Relaxed crystal structures

SiTeSe (R-3m), relaxed in r2SCAN+rVV10:
{"group": "R-3m", "cell": {"a": 3.628, "c": 38.917}, "sites": [["Si", "6c", 0, 0, 0.0769], ["Te", "6c", 0, 0, 0.2136], ["Se", "6c", 0, 0, 0.3745]]}

SiTeSe (P21/c), relaxed in r2SCAN+rVV10:
{"group": "P2_1/c", "cell": {"a": 7.467, "b": 16.86, "c": 12.54, "beta": 90.41}, "sites": [["Si", "4e", 0.3317, 0.1467, 0.2184], ["Si", "4e", 0.1485, 0.1633, 0.7771], ["Si", "4e", 0.8322, 0.0176, 0.707], ["Si", "4e", 0.6536, 0.2963, 0.27], ["Se", "4e", 0.6341, 0.1704, 0.2026], ["Te", "4e", 0.2736, 0.0233, 0.1103], ["Te", "4e", 0.2304, 0.1052, 0.4011], ["Se", "4e", 0.1644, 0.2471, 0.1419], ["Te", "4e", 0.4087, 0.3235, 0.4022], ["Te", "4e", 0.8992, 0.3111, 0.4061], ["Se", "4e", 0.6756, 0.3797, 0.128], ["Se", "4e", 0.1361, 0.4601, 0.2007]]}

SiTeSe (P21/c), relaxed in r2SCAN+rVV10:
{"group": "P2_1/c", "cell": {"a": 6.595, "b": 8.912, "c": 6.163, "beta": 98.57}, "sites": [["Si", "4e", 0.878, 0.8595, 0.879], ["Te", "4e", 0.2569, 0.8918, 1.0057], ["Se", "4e", 0.7564, 0.6424, 1.0108]]}

SiTeSe (P21/c), relaxed in r2SCAN+rVV10:
{"group": "P2_1/c", "cell": {"a": 7.378, "b": 7.977, "c": 6.726, "beta": 111.54}, "sites": [["Si", "4e", 0.8687, 0.8711, 0.8643], ["Se", "4e", 0.2023, 0.8765, 0.018], ["Te", "4e", 0.7196, 0.617, -0.0383]]}

SiTeSe (I41/acd), relaxed in r2SCAN+rVV10:
{"group": "I4_1/acd", "origin": 2, "cell": {"a": 12.188, "c": 19.492}, "sites": [["Si", "32g", 0.0922, 0.1284, 0.3124], ["Te", "16d", 0, 0.25, 0.2263], ["Te", "16e", 0.2188, 0, 0.25], ["Se", "32g", 0.2234, 0.222, 0.374]]}

SiTeSe (C2/c), relaxed in r2SCAN+rVV10:
{"group": "C2/c", "cell": {"a": 12.888, "b": 9.039, "c": 6.153, "beta": 92.59}, "sites": [["Si", "8f", 0.1908, 0.1089, 0.8958], ["Te", "8f", 0.3819, 0.1478, -0.0209], ["Se", "8f", 0.1319, 0.893, 0.039]]}

SiTeSe (P21/c), relaxed in r2SCAN+rVV10:
{"group": "P2_1/c", "cell": {"a": 6.453, "b": 4.879, "c": 11.729, "beta": 98.53}, "sites": [["Si", "4e", -0.0024, -0.0022, 0.1359], ["Te", "4e", 0.2415, 0.7587, 0.0204], ["Se", "4e", 0.2231, 0.2489, 0.2666]]}

SiTeSe (P42/nmc), relaxed in r2SCAN+rVV10:
{"group": "P4_2/nmc", "origin": 1, "cell": {"a": 7.782, "c": 11.597}, "sites": [["Si", "8g", 0, 0.2411, 0.106], ["Te", "4c", 0, 0, 0.251], ["Te", "4d", 0, 0.5, 0.2363], ["Se", "8f", 0.2494, 0.2494, 0]]}

SiTeSe (P21/c), relaxed in r2SCAN+rVV10:
{"group": "P2_1/c", "cell": {"a": 6.961, "b": 17.665, "c": 12.167, "beta": 90.99}, "sites": [["Si", "4e", 0.3406, 0.1518, 0.227], ["Si", "4e", 0.1771, 0.1465, 0.778], ["Si", "4e", 0.8395, 0.9919, 0.7039], ["Si", "4e", 0.6773, 0.3162, 0.2762], ["Te", "4e", 0.6958, 0.1792, 0.2179], ["Se", "4e", 0.2835, 0.0424, 0.1291], ["Se", "4e", 0.2201, 0.1166, 0.394], ["Te", "4e", 0.1588, 0.2568, 0.1287], ["Se", "4e", 0.4295, 0.3325, 0.3973], ["Se", "4e", 0.9226, 0.3491, 0.3962], ["Te", "4e", 0.6675, 0.3988, 0.1084], ["Te", "4e", 0.1954, 0.4837, 0.1931]]}

SiTeSe (P21/c), relaxed in r2SCAN+rVV10:
{"group": "P2_1/c", "cell": {"a": 6.907, "b": 17.384, "c": 12.28, "beta": 90.46}, "sites": [["Si", "4e", 0.3518, 0.1501, 0.2074], ["Si", "4e", 0.1999, 0.1601, 0.7667], ["Si", "4e", 0.8494, 0.005, 0.7088], ["Si", "4e", 0.7018, 0.3063, 0.2648], ["Te", "4e", 0.7102, 0.1736, 0.1846], ["Te", "4e", 0.2643, 0.0301, 0.1025], ["Te", "4e", 0.2432, 0.114, 0.3958], ["Se", "4e", 0.1864, 0.2524, 0.1288], ["Se", "4e", 0.4499, 0.3169, 0.3856], ["Se", "4e", 0.9475, 0.3295, 0.3865], ["Se", "4e", 0.6926, 0.3925, 0.1252], ["Te", "4e", 0.2095, 0.4735, 0.1881]]}

SiTeSe (P21/c), relaxed in r2SCAN+rVV10:
{"group": "P2_1/c", "cell": {"a": 6.92, "b": 17.559, "c": 12.504, "beta": 90.69}, "sites": [["Si", "4e", 0.3417, 0.1468, 0.2195], ["Si", "4e", 0.1783, 0.1531, 0.7821], ["Si", "4e", 0.8521, 0.0109, 0.7153], ["Si", "4e", 0.6852, 0.3071, 0.2765], ["Te", "4e", 0.699, 0.1726, 0.2073], ["Te", "4e", 0.2753, 0.0304, 0.1061], ["Te", "4e", 0.2145, 0.1041, 0.3985], ["Te", "4e", 0.1631, 0.2561, 0.1298], ["Se", "4e", 0.4334, 0.3219, 0.3943], ["Se", "4e", 0.9264, 0.3337, 0.3987], ["Se", "4e", 0.685, 0.3898, 0.1358], ["Se", "4e", 0.1805, 0.4674, 0.2121]]}

SiTeSe (P21/c), relaxed in r2SCAN+rVV10:
{"group": "P2_1/c", "cell": {"a": 6.942, "b": 17.409, "c": 11.962, "beta": 90.42}, "sites": [["Si", "4e", 0.337, 0.1517, 0.2081], ["Si", "4e", 0.189, 0.1567, 0.7638], ["Si", "4e", 0.8531, 0.9961, 0.7043], ["Si", "4e", 0.6882, 0.3086, 0.2623], ["Te", "4e", 0.6959, 0.1722, 0.195], ["Te", "4e", 0.2621, 0.0312, 0.1001], ["Se", "4e", 0.2189, 0.1189, 0.3806], ["Se", "4e", 0.1772, 0.2538, 0.1251], ["Se", "4e", 0.4378, 0.322, 0.3864], ["Se", "4e", 0.9351, 0.3347, 0.3855], ["Te", "4e", 0.6816, 0.3968, 0.0973], ["Te", "4e", 0.2092, 0.4766, 0.1815]]}

SiTeSe (P-1), relaxed in r2SCAN+rVV10:
{"group": "P-1", "cell": {"a": 6.908, "b": 7.456, "c": 16.406, "alpha": 84.65, "beta": 78.02, "gamma": 62.84}, "sites": [["Si", "2i", 0.064, 0.2061, 0.2637], ["Si", "2i", 0.1428, 0.5099, 0.9111], ["Si", "2i", 0.3567, 0.1561, 0.4358], ["Si", "2i", 0.437, 0.7581, 0.7695], ["Te", "2i", 0.0259, 0.7843, 0.5796], ["Te", "2i", 0.1615, 0.2063, 0.9976], ["Te", "2i", 0.3492, 0.2043, 0.5863], ["Te", "2i", 0.476, 0.5062, 0.1187], ["Se", "2i", 0.0562, 0.4738, 0.7867], ["Se", "2i", 0.0645, 0.9762, 0.7936], ["Se", "2i", 0.429, 0.4011, 0.3563], ["Se", "2i", 0.4368, 0.0108, 0.2188]]}
